Relaxed crystal structures

BAsO3 (R3c), relaxed in HSE06:
{"group": "R3c", "cell": {"a": 4.721, "c": 23.851}, "sites": [["As", "6a", 0, 0, 0.04], ["B", "6a", 0, 0, 0.243], ["O", "18b", 0.2626, -0.0486, 0.2441]]}

ScCrO3 (R3c), relaxed in HSE06:
{"group": "R3c", "cell": {"a": 5.15, "c": 13.693}, "sites": [["Sc", "6a", 0, 0, 0], ["Cr", "6a", 0, 0, 0.2072], ["O", "18b", 0.0489, 0.3543, 0.2794]]}

LiAsO3 (R3c), relaxed in HSE06:
{"group": "R3c", "cell": {"a": 4.828, "c": 12.497}, "sites": [["Li", "6a", 0, 0, 0.283], ["As", "6a", 0, 0, -0.0008], ["O", "18b", 0.0542, 0.3428, 0.0734]]}

GaCrO3 (R3c), relaxed in HSE06:
{"group": "R3c", "cell": {"a": 4.986, "c": 13.465}, "sites": [["Ga", "6a", 0, 0, 0], ["Cr", "6a", 0, 0, 0.2052], ["O", "18b", 0.0304, 0.3632, 0.2751]]}

GaAlO3 (C2/c), relaxed in HSE06:
{"group": "C2/c", "cell": {"a": 9.343, "b": 8.47, "c": 5, "beta": 98.33}, "sites": [["Ga", "8f", 0.1912, 0.0981, 0.2967], ["Al", "4e", 0, 0.41, 0.25], ["Al", "4e", 0, 0.7651, 0.25], ["O", "8f", 0.1056, 0.2591, 0.0959], ["O", "8f", 0.1067, 0.4154, 0.6156], ["O", "8f", 0.1302, 0.0908, 0.6322]]}
